Relaxed surfaces of Ca3NaCoO6 (C2/c)

Miller indices refer to the conventional cell with roughly a = 9.0 Å, b = 9.0 Å, c = 6.4 Å, beta = 90.5°. A slab's termination, or an adsorbate's site, needn't be the most stable one. Unless it was free, the lattice is the bulk crystal's, which may come from another functional.

A (11-1) slab (12 Ca, 4 Co, 4 Na and 24 O atoms, net moment 8 μB), relaxed in r2SCAN:
44
Lattice="6.4389 0 0 0.1217 9.0282 0 0 0 23.0411" pbc="T T F"
Ca 5.739 6.172 6.537
O 3.907 7.864 6.527
O 6.137 1.324 6.594
Na 4.235 2.931 6.554
Ca 1.741 0.048 6.987
O 3.732 5.291 7.002
O 6.168 3.994 7.118
O 1.435 6.798 7.343
O 2.037 2.255 7.384
Ca 1.796 4.466 7.739
Co 3.342 6.779 7.939
Co 0.169 2.283 7.968
Ca 4.86 0.067 8.086
O 5.181 6.822 8.586
O 4.861 2.258 8.69
O 0.482 0.64 8.947
O 3.011 8.268 8.921
Ca 4.983 4.53 9.309
O 0.676 3.295 9.444
O 2.812 5.666 9.391
Na 2.631 1.766 9.696
Ca 0.949 7.33 9.693
Ca 5.904 1.719 10.848
Na 4.221 7.287 10.845
O 6.175 5.755 11.098
O 4.04 3.383 11.151
Ca 1.87 4.52 11.233
O 3.841 0.78 11.62
O 6.369 8.41 11.593
O 1.99 6.793 11.85
O 1.672 2.228 11.954
Ca 1.991 8.982 12.455
Co 3.51 2.27 12.601
Co 0.243 6.767 12.573
Ca 5.056 4.584 12.802
O 5.418 2.252 13.2
O 4.816 6.796 13.158
O 0.683 5.056 13.423
O 3.119 3.761 13.537
Ca 5.111 9.003 13.556
O 0.715 7.727 13.946
O 2.945 1.187 14.014
Ca 1.114 2.878 14.004
Na 2.615 6.118 13.989

A (11-1) slab with H added as an adsorbate (12 Ca, 4 Co, 1 H, 4 Na and 24 O atoms, net moment 7 μB), relaxed in r2SCAN with the first 15 atoms held:
45
Lattice="6.4389 0 0 0.1217 9.0282 0 0 0 23.0411" pbc="T T F"
Ca 5.739 6.172 6.537
O 3.907 7.864 6.527
O 6.137 1.324 6.594
Na 4.235 2.931 6.554
Ca 1.741 0.048 6.987
O 3.732 5.291 7.002
O 6.168 3.994 7.118
O 1.435 6.798 7.343
O 2.037 2.255 7.384
Ca 1.796 4.466 7.739
Co 3.342 6.779 7.939
Co 0.169 2.283 7.968
Ca 4.86 0.067 8.086
O 5.181 6.822 8.586
O 4.861 2.258 8.69
O 0.482 0.648 8.945
O 3.012 8.273 8.918
Ca 4.975 4.527 9.311
O 2.812 5.667 9.39
O 0.674 3.298 9.456
Na 2.641 1.75 9.719
Ca 0.962 7.34 9.685
Na 4.226 7.304 10.832
Ca 5.897 1.711 10.853
O 6.172 5.771 11.081
O 3.978 3.397 11.162
Ca 1.842 4.505 11.206
O 6.453 8.419 11.58
O 3.877 0.75 11.655
O 2.013 6.765 11.852
O 1.688 2.201 12.022
Co 0.265 6.756 12.544
Ca 2.049 8.957 12.487
Co 3.512 2.297 12.6
Ca 4.979 4.613 12.812
O 4.815 6.821 13.133
O 5.396 2.281 13.212
O 0.643 5.063 13.393
Ca 5.215 8.976 13.476
O 3.13 3.723 13.709
O 0.746 7.711 13.938
Ca 1.026 2.983 13.97
Na 2.589 6.085 14.011
O 2.999 1.121 14.197
H 3.369 1.738 14.837

A (11-1) slab with H added as an adsorbate (12 Ca, 4 Co, 1 H, 4 Na and 24 O atoms, net moment 9 μB), relaxed in r2SCAN with the first 15 atoms held:
45
Lattice="6.4389 0 0 0.1217 9.0282 0 0 0 23.0411" pbc="T T F"
Ca 5.739 6.172 6.537
O 3.907 7.864 6.527
O 6.137 1.324 6.594
Na 4.235 2.931 6.554
Ca 1.741 0.048 6.987
O 3.732 5.291 7.002
O 6.168 3.994 7.118
O 1.435 6.798 7.343
O 2.037 2.255 7.384
Ca 1.796 4.466 7.739
Co 3.342 6.779 7.939
Co 0.169 2.283 7.968
Ca 4.86 0.067 8.086
O 5.181 6.822 8.586
O 4.861 2.258 8.69
O 0.48 0.608 8.932
O 3.009 8.259 8.921
Ca 4.997 4.542 9.29
O 0.689 3.255 9.43
O 2.801 5.683 9.435
Na 2.632 1.708 9.692
Ca 0.944 7.319 9.703
Ca 5.941 1.67 10.81
Na 4.27 7.36 10.851
O 6.212 5.635 10.987
O 3.972 3.335 11.088
Ca 1.847 4.508 11.278
O 3.889 0.699 11.583
O 6.52 8.404 11.707
O 1.701 2.207 11.938
O 2.046 6.811 12.188
Co 3.537 2.311 12.505
Ca 1.941 0.018 12.578
Co 0.278 6.699 12.596
Ca 5.045 4.607 12.739
O 5.439 2.394 13.004
O 5.1 6.893 13.329
O 3.06 3.892 13.431
Ca 5.149 0.168 13.55
O 0.62 5.125 13.553
O 3.203 1.378 13.971
Ca 1.11 2.839 14.01
Na 2.682 5.924 14.146
O 0.673 0.511 14.611
H 1.266 0.296 15.332

A (11-1) slab with H added as an adsorbate (12 Ca, 4 Co, 1 H, 4 Na and 24 O atoms, net moment 7 μB), relaxed in r2SCAN with the first 15 atoms held:
45
Lattice="6.4389 0 0 0.1217 9.0282 0 0 0 23.0411" pbc="T T F"
Ca 5.739 6.172 6.537
O 3.907 7.864 6.527
O 6.137 1.324 6.594
Na 4.235 2.931 6.554
Ca 1.741 0.048 6.987
O 3.732 5.291 7.002
O 6.168 3.994 7.118
O 1.435 6.798 7.343
O 2.037 2.255 7.384
Ca 1.796 4.466 7.739
Co 3.342 6.779 7.939
Co 0.169 2.283 7.968
Ca 4.86 0.067 8.086
O 5.181 6.822 8.586
O 4.861 2.258 8.69
O 0.485 0.642 8.944
O 3.012 8.267 8.918
Ca 4.98 4.531 9.325
O 0.674 3.292 9.447
O 2.815 5.661 9.384
Na 2.644 1.742 9.702
Ca 0.956 7.332 9.687
Na 4.244 7.266 10.848
Ca 5.959 1.696 10.861
O 6.19 5.747 11.078
O 3.994 3.436 11.247
Ca 1.828 4.507 11.171
O 3.893 0.743 11.577
O 6.432 8.389 11.592
O 2.033 6.766 11.842
O 1.732 2.221 11.965
Ca 2.048 8.962 12.465
Co 3.568 2.197 12.567
Co 0.299 6.746 12.555
Ca 5.088 4.59 12.836
O 5.468 2.225 13.197
O 4.85 6.782 13.156
O 0.755 5.002 13.361
Ca 5.17 8.974 13.528
O 0.76 7.689 13.945
O 3.029 1.174 14.017
Ca 1.117 2.852 13.968
O 3.272 3.757 14.007
Na 2.632 6.116 14.029
H 3.704 3.151 14.626

A (11-1) slab (12 Ca, 4 Co, 4 Na and 24 O atoms, net moment 10 μB), relaxed in r2SCAN with the first 15 atoms held:
44
Lattice="6.4389 0 0 0.1217 9.0282 0 0 0 23.0411" pbc="T T F"
Ca 5.739 6.172 6.537
O 3.907 7.864 6.527
O 6.137 1.324 6.594
Na 4.235 2.931 6.554
Ca 1.741 0.048 6.987
O 3.732 5.291 7.002
O 6.168 3.994 7.118
O 1.435 6.798 7.343
O 2.037 2.255 7.384
Ca 1.796 4.466 7.739
Co 3.342 6.779 7.939
Co 0.169 2.283 7.968
Ca 4.86 0.067 8.086
O 5.181 6.822 8.586
O 4.861 2.258 8.69
O 0.477 0.609 8.938
O 3.008 8.26 8.919
Ca 4.995 4.539 9.288
O 0.688 3.256 9.428
O 2.802 5.685 9.435
Na 2.634 1.714 9.695
Ca 0.943 7.322 9.695
Ca 5.925 1.683 10.816
Na 4.24 7.366 10.849
O 6.218 5.629 10.982
O 3.994 3.339 11.093
Ca 1.862 4.513 11.278
O 3.864 0.707 11.586
O 6.484 8.388 11.697
O 1.701 2.239 11.933
O 2.033 6.829 12.173
Co 3.519 2.316 12.515
Ca 1.892 0.044 12.58
Co 0.264 6.699 12.572
Ca 5.044 4.601 12.747
O 5.429 2.385 13.027
O 5.077 6.875 13.304
O 3.058 3.915 13.425
Ca 5.085 0.135 13.545
O 0.62 5.166 13.551
O 3.175 1.392 13.976
Ca 1.122 2.855 14.051
Na 2.682 5.958 14.149
O 0.611 0.658 14.459
